Relaxed surfaces of NdMg2Ag (Fm-3m)

Miller indices refer to the conventional cell with roughly a = 7.2 Å. A slab's termination, or an adsorbate's site, needn't be the most stable one. Unless it was free, the lattice is the bulk crystal's, which may come from another functional.

A (110) slab (4 Ag, 8 Mg and 4 Nd atoms), relaxed in RPBE with the first 8 atoms held:
16
Lattice="5.1456 0 0 0 7.2769 0 0 0 23.2384" pbc="T T F"
Ag 2.573 0 10.333
Mg 0 1.819 10.333
Nd 2.573 3.638 10.333
Mg 0 5.458 10.333
Nd 0 0 12.906
Mg 2.573 1.819 12.906
Ag 0 3.638 12.906
Mg 2.573 5.458 12.906
Mg 2.573 1.955 7.638
Mg 2.573 5.322 7.638
Nd 0 0 7.681
Ag 0 3.638 8.13
Ag 2.573 0 15.109
Mg 0 1.683 15.601
Nd 2.573 3.638 15.557
Mg 0 5.594 15.601

A (110) slab (4 Ag, 8 Mg and 4 Nd atoms), relaxed in RPBE with the first 8 atoms held:
16
Lattice="5.1456 0 0 0 7.2769 0 0 0 23.2384" pbc="T T F"
Nd 0 0 6.431
Mg 2.573 1.955 6.388
Mg 2.573 5.322 6.388
Ag 0 3.638 6.88
Ag 2.573 0 9.083
Mg 0 1.819 9.083
Nd 2.573 3.638 9.083
Mg 0 5.458 9.083
Ag 0 3.638 11.556
Nd 0 0 11.673
Mg 2.573 1.971 11.752
Mg 2.573 5.306 11.752
Ag 2.573 0 13.843
Mg 0 1.735 14.313
Mg 0 5.542 14.313
Nd 2.573 3.638 14.54

A (110) slab with H added as an adsorbate (8 Ag, 1 H, 16 Mg and 8 Nd atoms), relaxed in RPBE with the first 16 atoms held:
33
Lattice="5.1456 7.2769 0 -5.1456 7.2769 0 0 0 23.2384" pbc="T T F"
Nd 0 0 6.431
Mg -2.573 5.322 6.388
Mg 2.573 5.322 6.388
Nd 0 7.277 6.431
Mg -2.573 9.232 6.388
Mg 2.573 9.232 6.388
Ag 0 3.638 6.88
Ag 0 10.915 6.88
Mg 0 1.819 9.083
Nd -2.573 3.638 9.083
Nd 2.573 3.638 9.083
Mg 0 5.458 9.083
Ag -2.573 7.277 9.083
Ag 2.573 7.277 9.083
Mg 0 9.096 9.083
Mg 0 12.735 9.083
Ag 0.005 10.865 11.4
Ag 0.006 3.608 11.49
Mg -2.349 9.121 11.595
Mg 2.356 9.122 11.595
Mg -2.774 5.314 11.747
Mg 2.78 5.312 11.748
Nd 0.004 6.99 11.805
Nd 0.002 0.304 11.975
Ag -2.513 7.274 13.886
Ag 2.523 7.274 13.89
Mg 0.01 9.265 14.128
Mg 0.001 12.258 14.069
Nd -1.814 3.413 14.287
Nd 1.823 3.414 14.29
Mg 0.007 6.195 14.871
Mg 0.006 0.633 15.165
H 0.006 4.28 15.496

A (110) slab (8 Ag, 16 Mg and 8 Nd atoms), relaxed in RPBE with the first 16 atoms held:
32
Lattice="5.1456 7.2769 0 -5.1456 7.2769 0 0 0 23.2384" pbc="T T F"
Nd 0 0 6.431
Mg -2.573 5.322 6.388
Mg 2.573 5.322 6.388
Nd 0 7.277 6.431
Mg -2.573 9.232 6.388
Mg 2.573 9.232 6.388
Ag 0 3.638 6.88
Ag 0 10.915 6.88
Mg 0 1.819 9.083
Nd -2.573 3.638 9.083
Nd 2.573 3.638 9.083
Mg 0 5.458 9.083
Ag -2.573 7.277 9.083
Ag 2.573 7.277 9.083
Mg 0 9.096 9.083
Mg 0 12.735 9.083
Ag -0.001 3.636 11.334
Ag 0 10.915 11.405
Mg -2.976 5.533 11.565
Mg 2.976 5.533 11.565
Mg -2.167 9.016 11.563
Mg 2.167 9.016 11.562
Nd 0 0.61 12.149
Nd 0 6.659 12.158
Ag -2.572 7.279 13.959
Ag 2.572 7.28 13.959
Nd -1.871 3.634 14.056
Nd 1.869 3.636 14.056
Mg -0.001 9.372 14.064
Mg 0 12.454 14.063
Mg 0 0.917 15.283
Mg -0.001 6.354 15.291
